Relaxed structures from a DFT study of SiH3 adsorbed on Ru(0001) precovered with 7.9 O per nm²

They can include metastable forms and reference structures, such as a clean host or a free molecule. Learned potentials proposed many of the starting structures, and made any amorphous part.

A slab (H3O8Ru64Si), relaxed in rev-vdW-DF2 with the first 32 atoms held:
76
Lattice="10.8425 0 0 -5.4212 9.3898 0 0 0 22.5" pbc="T T F"
Ru 0 1.565 6
Ru 2.711 1.565 6
Ru 5.421 1.565 6
Ru 8.132 1.565 6
Ru -1.355 3.912 6
Ru 1.355 3.912 6
Ru 4.066 3.912 6
Ru 6.777 3.912 6
Ru -2.711 6.26 6
Ru 0 6.26 6
Ru 2.711 6.26 6
Ru 5.421 6.26 6
Ru -4.066 8.607 6
Ru -1.355 8.607 6
Ru 1.355 8.607 6
Ru 4.066 8.607 6
Ru 1.355 0.783 8.138
Ru 4.066 0.783 8.138
Ru 6.777 0.783 8.138
Ru 9.487 0.783 8.138
Ru 0 3.13 8.138
Ru 2.711 3.13 8.138
Ru 5.421 3.13 8.138
Ru 8.132 3.13 8.138
Ru -1.355 5.477 8.138
Ru 1.355 5.477 8.138
Ru 4.066 5.477 8.138
Ru 6.777 5.477 8.138
Ru -2.711 7.825 8.138
Ru 0 7.825 8.138
Ru 2.711 7.825 8.138
Ru 5.421 7.825 8.138
Ru 2.721 1.584 10.24
Ru 0.004 1.583 10.257
Ru 5.421 1.573 10.299
Ru 8.122 1.579 10.266
Ru -1.353 3.906 10.259
Ru 1.355 3.905 10.259
Ru 4.067 3.907 10.261
Ru 6.776 3.906 10.263
Ru 5.421 6.238 10.294
Ru -2.715 6.266 10.258
Ru 2.713 6.269 10.256
Ru -4.042 8.597 10.258
Ru -1.368 8.601 10.254
Ru 1.369 8.601 10.252
Ru 4.046 8.593 10.271
Ru -0.006 6.266 10.367
Ru 1.345 0.783 12.307
Ru 4.024 0.82 12.36
Ru 6.797 0.824 12.36
Ru 9.482 0.785 12.355
Ru 0.004 3.112 12.407
Ru 2.708 3.069 12.433
Ru 5.42 3.077 12.427
Ru 8.124 3.078 12.428
Ru 4.068 5.509 12.432
Ru 6.765 5.515 12.438
Ru -2.736 7.825 12.42
Ru -0.002 7.842 12.43
Ru 2.726 7.815 12.404
Ru 5.421 7.816 12.368
Ru -1.349 5.496 12.46
Ru 1.342 5.492 12.453
O 4.082 3.867 13.646
O 6.761 3.878 13.645
O -1.387 8.705 13.631
O 1.385 8.704 13.624
O -1.344 3.859 13.652
O 1.345 3.866 13.658
O -2.728 6.303 13.698
O 2.722 6.296 13.69
H 9.367 0.729 14.087
H 5.314 7.751 14.096
Si 0.134 0.084 14.176
H 0.213 0.132 15.664

A slab (H3O8Ru64Si), relaxed in rev-vdW-DF2 with the first 32 atoms held:
76
Lattice="10.8425 0 0 -5.4212 9.3898 0 0 0 22.5" pbc="T T F"
Ru 0 1.565 6
Ru 2.711 1.565 6
Ru 5.421 1.565 6
Ru 8.132 1.565 6
Ru -1.355 3.912 6
Ru 1.355 3.912 6
Ru 4.066 3.912 6
Ru 6.777 3.912 6
Ru -2.711 6.26 6
Ru 0 6.26 6
Ru 2.711 6.26 6
Ru 5.421 6.26 6
Ru -4.066 8.607 6
Ru -1.355 8.607 6
Ru 1.355 8.607 6
Ru 4.066 8.607 6
Ru 1.355 0.783 8.138
Ru 4.066 0.783 8.138
Ru 6.777 0.783 8.138
Ru 9.487 0.783 8.138
Ru 0 3.13 8.138
Ru 2.711 3.13 8.138
Ru 5.421 3.13 8.138
Ru 8.132 3.13 8.138
Ru -1.355 5.477 8.138
Ru 1.355 5.477 8.138
Ru 4.066 5.477 8.138
Ru 6.777 5.477 8.138
Ru -2.711 7.825 8.138
Ru 0 7.825 8.138
Ru 2.711 7.825 8.138
Ru 5.421 7.825 8.138
Ru 2.714 1.579 10.207
Ru 2.72 6.273 10.239
Ru 1.372 8.603 10.246
Ru 0.017 1.57 10.265
Ru 5.413 1.563 10.317
Ru 8.117 1.578 10.268
Ru -1.354 3.904 10.253
Ru 1.362 3.898 10.283
Ru 4.065 3.917 10.258
Ru 6.786 3.904 10.258
Ru 5.413 6.237 10.296
Ru -2.715 6.258 10.252
Ru -0.017 6.272 10.321
Ru -4.044 8.612 10.296
Ru -1.366 8.608 10.251
Ru 4.049 8.588 10.267
Ru 9.469 0.773 12.346
Ru 1.323 0.807 12.435
Ru 4.033 0.794 12.422
Ru 6.781 0.82 12.37
Ru 0.019 3.146 12.363
Ru 2.665 3.092 12.405
Ru 5.458 3.096 12.42
Ru 8.114 3.072 12.443
Ru 1.321 5.46 12.363
Ru 4.043 5.496 12.408
Ru 6.764 5.492 12.44
Ru -2.722 7.783 12.417
Ru -0.016 7.843 12.407
Ru 2.71 7.811 12.403
Ru 5.411 7.796 12.38
Ru -1.31 5.482 12.459
O 4.064 3.902 13.608
O 2.62 6.225 13.647
O 1.378 8.693 13.621
O 2.681 1.573 13.694
O -1.264 3.839 13.653
O 6.771 3.887 13.681
O -2.72 6.263 13.688
O -1.369 8.602 13.651
H 9.279 0.745 14.073
H 5.273 7.65 14.096
Si 10.834 -0.001 14.185
H 0.137 0.089 15.664
